Relaxed crystal structures

InGaSn2 (I-42d), relaxed in r2SCAN+rVV10:
{"group": "I-42d", "cell": {"a": 4.297, "c": 21.876}, "sites": [["Ga", "4a", 0, 0, 0], ["In", "4b", 0, 0, 0.5], ["Sn", "8d", 0.244, 0.25, 0.125]]}

GaGe2As (I-42d), relaxed in r2SCAN+rVV10:
{"group": "I-42d", "cell": {"a": 5.682, "c": 11.359}, "sites": [["Ga", "4a", 0, 0, 0], ["As", "4b", 0, 0, 0.5], ["Ge", "8d", 0.2442, 0.25, 0.125]]}

BaMgGa2 (I41/amd), relaxed in r2SCAN+rVV10:
{"group": "I4_1/amd", "origin": 2, "cell": {"a": 5.192, "c": 18.331}, "sites": [["Ba", "4a", 0, 0.75, 0.125], ["Mg", "4b", 0, 0.25, 0.375], ["Ga", "8d", 0, 0, 0.5]]}

CaMgGa2 (I-42d), relaxed in r2SCAN+rVV10:
{"group": "I-42d", "cell": {"a": 4.78, "c": 18.242}, "sites": [["Mg", "4a", 0, 0, 0], ["Ca", "4b", 0, 0, 0.5], ["Ga", "8d", 0.1097, 0.25, 0.125]]}

Hg2GaSn (I-42d), relaxed in r2SCAN+rVV10:
{"group": "I-42d", "cell": {"a": 4.153, "c": 22.006}, "sites": [["Ga", "4a", 0, 0, 0], ["Sn", "4b", 0, 0, 0.5], ["Hg", "8d", 0.2457, 0.25, 0.125]]}

Hg2GaBi (I-42d), relaxed in r2SCAN+rVV10:
{"group": "I-42d", "cell": {"a": 4.244, "c": 22.42}, "sites": [["Ga", "4a", 0, 0, 0], ["Bi", "4b", 0, 0, 0.5], ["Hg", "8d", 0.2409, 0.25, 0.125]]}
